Relaxed structures from a DFT study of the reaction Si2H6(g) → Si2H5* + H* (dissociative adsorption) at neighbouring atoms of two dimers in one row (bare Si and bare Si) on otherwise H-covered Si(001)-2×1

They can include metastable forms and reference structures, such as a clean host or a free molecule. Learned potentials proposed many of the starting structures, and made any amorphous part.

A slab (H52Si114), relaxed in r2SCAN+rVV10 with the first 64 atoms held:
166
Lattice="15.3748 0 0 0 15.3748 0 0 0 27.5" pbc="T T F"
H 1.922 0.789 6
H 5.766 0.789 6
H 9.609 0.789 6
H 13.453 0.789 6
H 1.922 3.055 6
H 5.766 3.055 6
H 9.609 3.055 6
H 13.453 3.055 6
H 1.922 4.633 6
H 5.766 4.633 6
H 9.609 4.633 6
H 13.453 4.633 6
H 1.922 6.899 6
H 5.766 6.899 6
H 9.609 6.899 6
H 13.453 6.899 6
H 1.922 8.476 6
H 5.766 8.476 6
H 9.609 8.476 6
H 13.453 8.476 6
H 1.922 10.742 6
H 5.766 10.742 6
H 9.609 10.742 6
H 13.453 10.742 6
H 1.922 12.32 6
H 5.766 12.32 6
H 9.609 12.32 6
H 13.453 12.32 6
H 1.922 14.586 6
H 5.766 14.586 6
H 9.609 14.586 6
H 13.453 14.586 6
Si 1.922 1.922 6.968
Si 5.766 1.922 6.968
Si 9.609 1.922 6.968
Si 13.453 1.922 6.968
Si 1.922 5.766 6.968
Si 5.766 5.766 6.968
Si 9.609 5.766 6.968
Si 13.453 5.766 6.968
Si 1.922 9.609 6.968
Si 5.766 9.609 6.968
Si 9.609 9.609 6.968
Si 13.453 9.609 6.968
Si 1.922 13.453 6.968
Si 5.766 13.453 6.968
Si 9.609 13.453 6.968
Si 13.453 13.453 6.968
Si 0 1.922 8.327
Si 3.844 1.922 8.327
Si 7.687 1.922 8.327
Si 11.531 1.922 8.327
Si 0 5.766 8.327
Si 3.844 5.766 8.327
Si 7.687 5.766 8.327
Si 11.531 5.766 8.327
Si 0 9.609 8.327
Si 3.844 9.609 8.327
Si 7.687 9.609 8.327
Si 11.531 9.609 8.327
Si 0 13.453 8.327
Si 3.844 13.453 8.327
Si 7.687 13.453 8.327
Si 11.531 13.453 8.327
Si 7.656 0 9.687
Si 11.561 0 9.687
Si 15.34 -0.001 9.686
Si 3.87 3.843 9.681
Si 7.65 3.845 9.683
Si 11.559 3.846 9.687
Si 15.339 3.843 9.683
Si 3.877 7.687 9.683
Si 7.657 7.686 9.682
Si 11.572 7.684 9.678
Si 15.344 7.688 9.684
Si 3.875 11.534 9.681
Si 7.654 11.531 9.685
Si 11.566 11.533 9.682
Si 15.343 11.532 9.684
Si 3.882 15.373 9.69
Si 9.618 7.691 10.946
Si 1.918 3.84 10.958
Si 9.6 3.839 10.964
Si 1.924 7.689 10.959
Si 1.923 11.533 10.958
Si 9.612 11.547 10.953
Si 1.923 15.371 10.958
Si 9.607 15.366 10.965
Si 5.759 3.833 11.12
Si 13.451 3.838 11.125
Si 5.768 7.695 11.123
Si 13.456 7.692 11.126
Si 5.759 11.544 11.121
Si 13.455 11.538 11.124
Si 5.772 15.362 11.138
Si 13.45 15.368 11.129
Si 1.92 1.918 12.274
Si 9.605 1.917 12.278
Si 1.916 5.764 12.271
Si 9.613 5.778 12.275
Si 1.928 9.611 12.276
Si 9.633 9.614 12.252
Si 9.588 13.45 12.295
Si 1.923 13.452 12.278
Si 5.765 1.918 12.53
Si 13.449 1.917 12.528
Si 5.738 5.762 12.508
Si 13.458 5.764 12.519
Si 5.766 9.621 12.513
Si 13.458 9.617 12.523
Si 13.437 13.45 12.539
Si 5.795 13.444 12.555
Si 7.805 9.774 13.717
Si 0.106 1.917 13.767
Si 3.733 1.917 13.768
Si 7.794 1.9 13.773
Si 11.418 1.909 13.771
Si 7.756 5.721 13.759
Si 0.107 5.763 13.768
Si 3.724 5.761 13.769
Si 11.432 5.757 13.766
Si 0.112 9.615 13.764
Si 3.743 9.614 13.771
Si 11.431 9.662 13.763
Si 7.813 13.354 13.828
Si 11.403 13.431 13.779
Si 0.104 13.451 13.766
Si 3.743 13.45 13.764
Si 8.471 7.759 14.659
Si 10.855 7.712 14.941
Si 0.714 3.839 14.986
Si 3.122 3.837 14.988
Si 8.415 3.823 14.996
Si 10.821 3.837 14.988
Si 0.713 7.69 14.981
Si 3.12 7.689 14.981
Si 0.719 11.533 14.989
Si 3.128 11.535 14.99
Si 10.719 11.533 15.009
Si 8.389 15.337 14.985
Si 0.717 15.37 14.987
Si 3.126 15.368 14.987
Si 10.799 15.361 14.988
Si 8.296 11.501 15.264
H 11.389 11.517 16.347
H 0.183 -0.001 16.381
H 3.659 0 16.381
H 7.873 0.01 16.387
H 11.338 0.003 16.381
H 0.179 3.843 16.381
H 3.658 3.845 16.382
H 7.873 3.854 16.387
H 11.349 3.852 16.385
H 0.185 7.688 16.378
H 3.641 7.675 16.382
H 11.206 7.703 16.393
H 8.064 7.96 16.351
H 5.947 9.176 16.364
H 0.183 11.526 16.383
H 3.664 11.531 16.385
Si 6.991 8.659 17.276
H 6.493 7.435 17.96
H 9.525 10.321 18.2
Si 8.123 10.176 18.649
H 7.388 11.46 18.629
H 8.126 9.61 20.028

A slab (H52Si114), relaxed in r2SCAN+rVV10 with the first 64 atoms held:
166
Lattice="15.3748 0 0 0 15.3748 0 0 0 27.5" pbc="T T F"
H 1.922 0.789 6
H 5.766 0.789 6
H 9.609 0.789 6
H 13.453 0.789 6
H 1.922 3.055 6
H 5.766 3.055 6
H 9.609 3.055 6
H 13.453 3.055 6
H 1.922 4.633 6
H 5.766 4.633 6
H 9.609 4.633 6
H 13.453 4.633 6
H 1.922 6.899 6
H 5.766 6.899 6
H 9.609 6.899 6
H 13.453 6.899 6
H 1.922 8.476 6
H 5.766 8.476 6
H 9.609 8.476 6
H 13.453 8.476 6
H 1.922 10.742 6
H 5.766 10.742 6
H 9.609 10.742 6
H 13.453 10.742 6
H 1.922 12.32 6
H 5.766 12.32 6
H 9.609 12.32 6
H 13.453 12.32 6
H 1.922 14.586 6
H 5.766 14.586 6
H 9.609 14.586 6
H 13.453 14.586 6
Si 1.922 1.922 6.968
Si 5.766 1.922 6.968
Si 9.609 1.922 6.968
Si 13.453 1.922 6.968
Si 1.922 5.766 6.968
Si 5.766 5.766 6.968
Si 9.609 5.766 6.968
Si 13.453 5.766 6.968
Si 1.922 9.609 6.968
Si 5.766 9.609 6.968
Si 9.609 9.609 6.968
Si 13.453 9.609 6.968
Si 1.922 13.453 6.968
Si 5.766 13.453 6.968
Si 9.609 13.453 6.968
Si 13.453 13.453 6.968
Si 0 1.922 8.327
Si 3.844 1.922 8.327
Si 7.687 1.922 8.327
Si 11.531 1.922 8.327
Si 0 5.766 8.327
Si 3.844 5.766 8.327
Si 7.687 5.766 8.327
Si 11.531 5.766 8.327
Si 0 9.609 8.327
Si 3.844 9.609 8.327
Si 7.687 9.609 8.327
Si 11.531 9.609 8.327
Si 0 13.453 8.327
Si 3.844 13.453 8.327
Si 7.687 13.453 8.327
Si 11.531 13.453 8.327
Si 3.872 0.001 9.681
Si 7.65 -0.001 9.683
Si 15.34 0 9.682
Si 3.883 3.845 9.689
Si 7.656 3.843 9.687
Si 11.561 3.844 9.684
Si 15.34 3.845 9.685
Si 3.875 7.685 9.682
Si 7.653 7.688 9.686
Si 11.561 7.687 9.684
Si 15.341 7.687 9.684
Si 3.879 11.531 9.685
Si 7.657 11.532 9.684
Si 11.57 11.534 9.678
Si 15.344 11.531 9.684
Si 11.56 15.373 9.685
Si 1.919 0.004 10.958
Si 9.602 0.005 10.961
Si 1.922 3.849 10.956
Si 9.609 3.854 10.962
Si 1.922 7.685 10.957
Si 9.608 7.676 10.96
Si 1.925 11.53 10.96
Si 9.617 11.523 10.951
Si 5.759 0.008 11.122
Si 13.451 0.006 11.122
Si 5.772 3.856 11.138
Si 13.449 3.852 11.125
Si 5.759 7.674 11.124
Si 13.452 7.68 11.123
Si 5.77 11.522 11.129
Si 13.454 11.524 11.123
Si 1.918 1.927 12.272
Si 9.607 1.929 12.273
Si 1.923 5.767 12.279
Si 9.588 5.767 12.293
Si 1.925 9.607 12.274
Si 9.622 9.607 12.27
Si 9.615 13.443 12.27
Si 1.919 13.455 12.273
Si 5.765 1.925 12.529
Si 13.448 1.929 12.522
Si 13.434 5.768 12.538
Si 5.771 9.595 12.521
Si 13.451 9.599 12.523
Si 5.74 13.455 12.514
Si 13.458 13.453 12.512
Si 5.798 5.772 12.556
Si 0.103 1.93 13.761
Si 3.731 1.929 13.766
Si 7.797 1.943 13.77
Si 11.42 1.938 13.766
Si 0.102 5.768 13.764
Si 3.744 5.77 13.765
Si 11.4 5.79 13.779
Si 7.818 5.864 13.826
Si 7.798 9.424 13.753
Si 11.428 9.549 13.769
Si 0.106 9.601 13.761
Si 3.74 9.601 13.768
Si 0.103 13.456 13.762
Si 3.724 13.46 13.779
Si 7.764 13.489 13.76
Si 11.434 13.46 13.76
Si 8.482 11.45 14.657
Si 10.865 11.506 14.942
Si 0.701 0.007 14.979
Si 3.106 0.014 14.987
Si 8.427 0.019 14.988
Si 10.83 0.007 14.981
Si 0.715 3.849 14.985
Si 3.124 3.851 14.986
Si 8.389 3.88 14.983
Si 10.8 3.857 14.986
Si 0.716 7.685 14.989
Si 3.125 7.684 14.992
Si 10.706 7.68 15.018
Si 0.702 11.528 14.976
Si 3.107 11.525 14.973
Si 8.28 7.692 15.305
H 11.395 7.694 16.346
H 0.167 0.002 16.374
H 3.621 0.025 16.388
H 0.179 3.843 16.379
H 3.656 3.842 16.381
H 7.873 3.831 16.385
H 11.34 3.838 16.378
H 0.177 7.692 16.381
H 3.661 7.694 16.387
H 5.963 10.097 16.373
H 8.065 11.319 16.403
H 0.179 11.531 16.375
H 3.615 11.526 16.381
H 11.222 11.528 16.391
H 5.589 13.729 16.443
H 7.895 15.372 16.383
H 11.357 15.368 16.378
Si 6.793 10.955 17.245
Si 5.886 13.053 17.728
H 7.324 10.211 18.41
H 4.647 12.897 18.527
H 6.887 13.832 18.497

A slab (H52Si114), relaxed in r2SCAN+rVV10 with the first 64 atoms held:
166
Lattice="15.3748 0 0 0 15.3748 0 0 0 27.5" pbc="T T F"
H 1.922 0.789 6
H 5.766 0.789 6
H 9.609 0.789 6
H 13.453 0.789 6
H 1.922 3.055 6
H 5.766 3.055 6
H 9.609 3.055 6
H 13.453 3.055 6
H 1.922 4.633 6
H 5.766 4.633 6
H 9.609 4.633 6
H 13.453 4.633 6
H 1.922 6.899 6
H 5.766 6.899 6
H 9.609 6.899 6
H 13.453 6.899 6
H 1.922 8.476 6
H 5.766 8.476 6
H 9.609 8.476 6
H 13.453 8.476 6
H 1.922 10.742 6
H 5.766 10.742 6
H 9.609 10.742 6
H 13.453 10.742 6
H 1.922 12.32 6
H 5.766 12.32 6
H 9.609 12.32 6
H 13.453 12.32 6
H 1.922 14.586 6
H 5.766 14.586 6
H 9.609 14.586 6
H 13.453 14.586 6
Si 1.922 1.922 6.968
Si 5.766 1.922 6.968
Si 9.609 1.922 6.968
Si 13.453 1.922 6.968
Si 1.922 5.766 6.968
Si 5.766 5.766 6.968
Si 9.609 5.766 6.968
Si 13.453 5.766 6.968
Si 1.922 9.609 6.968
Si 5.766 9.609 6.968
Si 9.609 9.609 6.968
Si 13.453 9.609 6.968
Si 1.922 13.453 6.968
Si 5.766 13.453 6.968
Si 9.609 13.453 6.968
Si 13.453 13.453 6.968
Si 0 1.922 8.327
Si 3.844 1.922 8.327
Si 7.687 1.922 8.327
Si 11.531 1.922 8.327
Si 0 5.766 8.327
Si 3.844 5.766 8.327
Si 7.687 5.766 8.327
Si 11.531 5.766 8.327
Si 0 9.609 8.327
Si 3.844 9.609 8.327
Si 7.687 9.609 8.327
Si 11.531 9.609 8.327
Si 0 13.453 8.327
Si 3.844 13.453 8.327
Si 7.687 13.453 8.327
Si 11.531 13.453 8.327
Si 3.871 0.001 9.68
Si 7.652 0 9.681
Si 11.566 -0.001 9.683
Si 15.342 0 9.683
Si 3.882 3.845 9.689
Si 7.656 3.844 9.686
Si 11.563 3.843 9.685
Si 15.341 3.844 9.686
Si 3.872 7.685 9.681
Si 7.651 7.688 9.686
Si 11.558 7.69 9.689
Si 15.339 7.687 9.685
Si 3.878 11.53 9.684
Si 7.658 11.531 9.683
Si 11.571 11.532 9.68
Si 15.344 11.531 9.684
Si 1.92 0.001 10.959
Si 9.607 0.013 10.952
Si 1.923 3.846 10.957
Si 9.61 3.858 10.959
Si 1.919 7.684 10.957
Si 9.602 7.683 10.967
Si 1.924 11.528 10.959
Si 9.618 11.526 10.951
Si 5.759 0.009 11.116
Si 13.454 0.004 11.125
Si 5.772 3.855 11.136
Si 13.451 3.851 11.128
Si 5.756 7.671 11.12
Si 13.451 7.681 11.127
Si 5.77 11.518 11.125
Si 13.455 11.524 11.127
Si 1.922 1.924 12.274
Si 9.609 1.932 12.27
Si 1.922 5.765 12.278
Si 9.589 5.769 12.292
Si 1.922 9.605 12.274
Si 9.619 9.617 12.285
Si 1.922 13.452 12.272
Si 9.626 13.454 12.258
Si 5.765 1.924 12.525
Si 13.453 1.926 12.526
Si 13.435 5.767 12.54
Si 5.763 9.59 12.517
Si 13.452 9.601 12.53
Si 5.742 13.455 12.502
Si 13.464 13.452 12.52
Si 5.796 5.77 12.553
Si 7.773 13.492 13.728
Si 0.109 1.925 13.767
Si 3.735 1.926 13.767
Si 7.796 1.939 13.764
Si 11.42 1.939 13.763
Si 0.103 5.766 13.765
Si 3.743 5.766 13.763
Si 11.4 5.79 13.78
Si 7.816 5.856 13.82
Si 7.779 9.409 13.765
Si 0.11 9.602 13.767
Si 3.737 9.596 13.765
Si 11.429 9.551 13.781
Si 0.113 13.452 13.77
Si 3.731 13.453 13.771
Si 11.436 13.462 13.761
Si 8.471 11.452 14.62
Si 10.847 11.511 14.941
Si 0.718 0.002 14.986
Si 3.126 0.004 14.986
Si 8.422 0.013 14.979
Si 10.828 0.01 14.979
Si 0.718 3.847 14.986
Si 3.127 3.849 14.986
Si 8.388 3.874 14.98
Si 10.799 3.857 14.985
Si 0.718 7.682 14.989
Si 3.126 7.68 14.991
Si 10.704 7.678 15.022
Si 0.72 11.525 14.984
Si 3.129 11.522 14.979
Si 8.276 7.676 15.305
H 7.9 11.222 16.292
H 3.662 -0.001 16.381
H 11.358 0.005 16.375
H 0.184 3.842 16.381
H 3.66 3.842 16.38
H 7.871 3.827 16.381
H 11.339 3.837 16.377
H 0.18 7.687 16.382
H 3.661 7.688 16.384
H 11.387 7.689 16.353
H 0.193 11.529 16.381
H 3.662 11.526 16.377
H 11.179 11.537 16.398
H 0.185 15.373 16.382
H 7.869 15.363 16.369
H 6.261 12.919 16.799
Si 7.202 11.986 17.46
H 9.757 13.802 17.768
H 6.467 10.908 18.163
Si 8.932 12.972 18.677
H 9.756 11.891 19.27
H 8.348 13.812 19.751
